Relaxed crystal structures

SrInRuO5 (Fmmm), relaxed in r2SCAN:
{"group": "Fmmm", "cell": {"a": 7.291, "b": 7.997, "c": 17.714}, "sites": [["Sr", "8i", 0, 0, 0.1505], ["In", "8e", 0.25, 0.25, 0], ["Ru", "8i", 0, 0, 0.3875], ["O", "8i", 0, 0, 0.2888], ["O", "16m", 0, 0.2404, 0.4205], ["O", "16n", 0.2309, 0, 0.4303]]}

SrInRuO5 (Pbam), relaxed in r2SCAN:
{"group": "Pbam", "cell": {"a": 7.954, "b": 9.072, "c": 6.085}, "sites": [["Sr", "4g", 0.1347, 0.1641, 0], ["Ru", "4f", 0, 0.5, 0.2497], ["In", "4h", 0.3976, 0.3526, 0.5], ["O", "4e", 0, 0, 0.2702], ["O", "4g", 0.1445, 0.4449, 0], ["O", "4h", 0.1412, 0.431, 0.5], ["O", "8i", 0.3959, 0.1916, 0.2474]]}

SrInRuO5 (P-1), relaxed in r2SCAN:
{"group": "P-1", "cell": {"a": 5.507, "b": 8.118, "c": 6.776, "alpha": 68.68, "beta": 107.68, "gamma": 71.52}, "sites": [["Sr", "2i", 0.2554, 0.8058, 0.4464], ["Ru", "2i", 0.399, 0.1988, -0.0052], ["In", "2i", 0.8214, 0.3816, 0.0212], ["O", "2i", 0.4761, 0.9209, 0.1812], ["O", "2i", 0.2738, 0.3014, 0.1944], ["O", "2i", 0.6296, 0.5373, 0.1946], ["O", "2i", 0.7999, 0.1239, 0.2226], ["O", "2i", 0.0033, 0.7061, 0.1888]]}

SrInRuO5 (P21/c), relaxed in r2SCAN:
{"group": "P2_1/c", "cell": {"a": 5.679, "b": 12.324, "c": 6.402, "beta": 106.7}, "sites": [["Sr", "4e", 0.6284, 0.2467, 0.2765], ["Ru", "4e", 0.1119, 0.1009, 0.1484], ["In", "4e", 0.1318, 0.0981, 0.654], ["O", "4e", 0.9742, 0.2445, 0.1148], ["O", "4e", 0.3496, 0.1283, 0.4268], ["O", "4e", 0.341, 0.1331, 0.9854], ["O", "4e", 0.8766, 0.0718, 0.3242], ["O", "4e", 0.8638, 0.0626, 0.8592]]}

SrInRuO5 (C2/m), relaxed in r2SCAN:
{"group": "C2/m", "cell": {"a": 6.528, "b": 10.506, "c": 7.394, "beta": 124.74}, "sites": [["Ru", "2a", 0, 0, 0], ["Ru", "2c", 0, 0, 0.5], ["In", "4g", 0, 0.3138, 0], ["Sr", "4h", 0, 0.3373, 0.5], ["O", "8j", 0.766, 0.1372, 0.9254], ["O", "8j", 0.757, 0.1358, 0.335], ["O", "4i", 0.1246, 0, 0.3128]]}

SrInRuO5 (Fddd), relaxed in r2SCAN:
{"group": "Fddd", "origin": 1, "cell": {"a": 20.979, "b": 10.737, "c": 7.388}, "sites": [["In", "16e", 0.0949, 0, 0], ["Sr", "16e", 0.5806, 0, 0], ["Ru", "16e", 0.2526, 0, 0], ["O", "16f", 0, 0.3126, 0], ["O", "32h", 0.0676, 0.1338, 0.2055], ["O", "32h", 0.0691, 0.1277, 0.7922]]}

SrInRuO5 (C2/m), relaxed in r2SCAN:
{"group": "C2/m", "cell": {"a": 11, "b": 5.431, "c": 7.39, "beta": 110.95}, "sites": [["Sr", "4i", 0.3431, 0, 0.1678], ["In", "4i", 0.3068, 0, 0.6515], ["Ru", "2a", 0, 0, 0], ["Ru", "2c", 0, 0, 0.5], ["O", "4i", 0.0615, 0, 0.7816], ["O", "8j", 0.1336, 0.2455, 0.527], ["O", "8j", 0.1349, 0.2475, 0.112]]}

SrInRuO5 (P212121), relaxed in r2SCAN:
{"group": "P2_12_12_1", "cell": {"a": 7.386, "b": 5.277, "c": 10.426}, "sites": [["Ru", "4a", 0.1723, 0.2434, 0.3091], ["In", "4a", 0.1657, 0.2503, 0.6798], ["Sr", "4a", 0.508, 0.2006, 0.993], ["O", "4a", 0.9285, 0.0679, 0.2873], ["O", "4a", 0.2755, -0.0541, 0.3682], ["O", "4a", 0.4006, 0.4366, 0.3064], ["O", "4a", 0.1222, 0.3582, 0.4827], ["O", "4a", 0.2397, 0.1232, 0.1407]]}

SrInRuO5 (Pna21), relaxed in r2SCAN:
{"group": "Pna2_1", "cell": {"a": 7.351, "b": 5.326, "c": 10.385}, "sites": [["Ru", "4a", 0.9261, 0.7424, 0.06], ["In", "4a", 0.0884, 0.2474, 0.9312], ["Sr", "4a", 0.7386, 0.3016, 0.248], ["O", "4a", 0.1717, 0.9142, 0.0509], ["O", "4a", 0.8403, 0.0544, 0.9638], ["O", "4a", 0.0145, 0.4388, 0.1203], ["O", "4a", 0.9773, 0.6082, 0.891], ["O", "4a", 0.8848, 0.8719, 0.2336]]}

SrInRuO5 (P21/c), relaxed in r2SCAN:
{"group": "P2_1/n", "cell": {"a": 10.393, "b": 7.53, "c": 5.243, "beta": 90.72}, "sites": [["Ru", "4e", 0.0577, 0.92, 0.7444], ["In", "4e", 0.0657, 0.4266, 0.7572], ["Sr", "4e", 0.2454, 0.7436, 0.2952], ["O", "4e", 0.0393, 0.1493, 0.9397], ["O", "4e", 0.0469, 0.6879, 0.5734], ["O", "4e", 0.109, 0.0266, 0.4292], ["O", "4e", 0.1217, 0.5076, 0.1183], ["O", "4e", 0.2306, 0.8853, 0.8566]]}

SrInSbO5 (Fddd), no spin, relaxed in r2SCAN:
{"group": "Fddd", "origin": 1, "cell": {"a": 21.286, "b": 10.813, "c": 7.478}, "sites": [["In", "16e", 0.095, 0, 0], ["Sr", "16e", 0.5814, 0, 0], ["Sb", "16e", 0.2518, 0, 0], ["O", "16f", 0, 0.3183, 0], ["O", "32h", 0.0685, 0.1334, 0.2048], ["O", "32h", 0.069, 0.1274, 0.7942]]}

SrInSbO5 (P212121), no spin, relaxed in r2SCAN:
{"group": "P2_12_12_1", "cell": {"a": 7.51, "b": 5.372, "c": 10.422}, "sites": [["Sb", "4a", 0.1756, 0.2399, 0.3091], ["In", "4a", 0.169, 0.2461, 0.6816], ["Sr", "4a", 0.5036, 0.2127, 1.0013], ["O", "4a", 0.9264, 0.0552, 0.2897], ["O", "4a", 0.2719, -0.075, 0.3673], ["O", "4a", 0.4038, 0.433, 0.3014], ["O", "4a", 0.1186, 0.3529, 0.483], ["O", "4a", 0.2317, 0.1164, 0.1367]]}

SrInRuO5 (C2/c), relaxed in r2SCAN:
{"group": "C2/c", "cell": {"a": 11.21, "b": 15.514, "c": 5.465, "beta": 98.75}, "sites": [["Sr", "8f", 0.2253, 0.1412, 0.3129], ["In", "4e", 0, 0.3405, 0.25], ["In", "4e", 0, 0.548, 0.25], ["Ru", "4e", 0, 0.7574, 0.25], ["Ru", "4e", 0, 0.9532, 0.25], ["O", "8f", 0.0917, 0.144, 0.9019], ["O", "8f", 0.0954, 0.0324, 0.4797], ["O", "8f", 0.0994, 0.3327, 0.9337], ["O", "8f", 0.1004, 0.4442, 0.4547], ["O", "8f", 0.105, 0.2506, 0.4951]]}

SrInRuO5 (P212121), relaxed in r2SCAN+rVV10:
{"group": "P2_12_12_1", "cell": {"a": 7.358, "b": 5.256, "c": 10.4}, "sites": [["Ru", "4a", 0.1722, 0.2437, 0.3091], ["In", "4a", 0.1652, 0.2508, 0.6796], ["Sr", "4a", 0.5083, 0.199, 0.9929], ["O", "4a", 0.9285, 0.0683, 0.287], ["O", "4a", 0.2761, -0.0545, 0.3686], ["O", "4a", 0.401, 0.4369, 0.3068], ["O", "4a", 0.1215, 0.3593, 0.4829], ["O", "4a", 0.2401, 0.1237, 0.1405]]}

SrInRuO5 (C2/c), relaxed in r2SCAN+rVV10:
{"group": "C2/c", "cell": {"a": 11.137, "b": 15.462, "c": 5.454, "beta": 98.86}, "sites": [["Sr", "8f", 0.2251, 0.1412, 0.3124], ["In", "4e", 0, 0.3407, 0.25], ["In", "4e", 0, 0.5481, 0.25], ["Ru", "4e", 0, 0.7573, 0.25], ["Ru", "4e", 0, 0.9533, 0.25], ["O", "8f", 0.0925, 0.1441, 0.902], ["O", "8f", 0.0963, 0.0323, 0.4807], ["O", "8f", 0.1002, 0.3329, 0.9346], ["O", "8f", 0.1013, 0.4445, 0.4547], ["O", "8f", 0.1053, 0.2505, 0.4951]]}
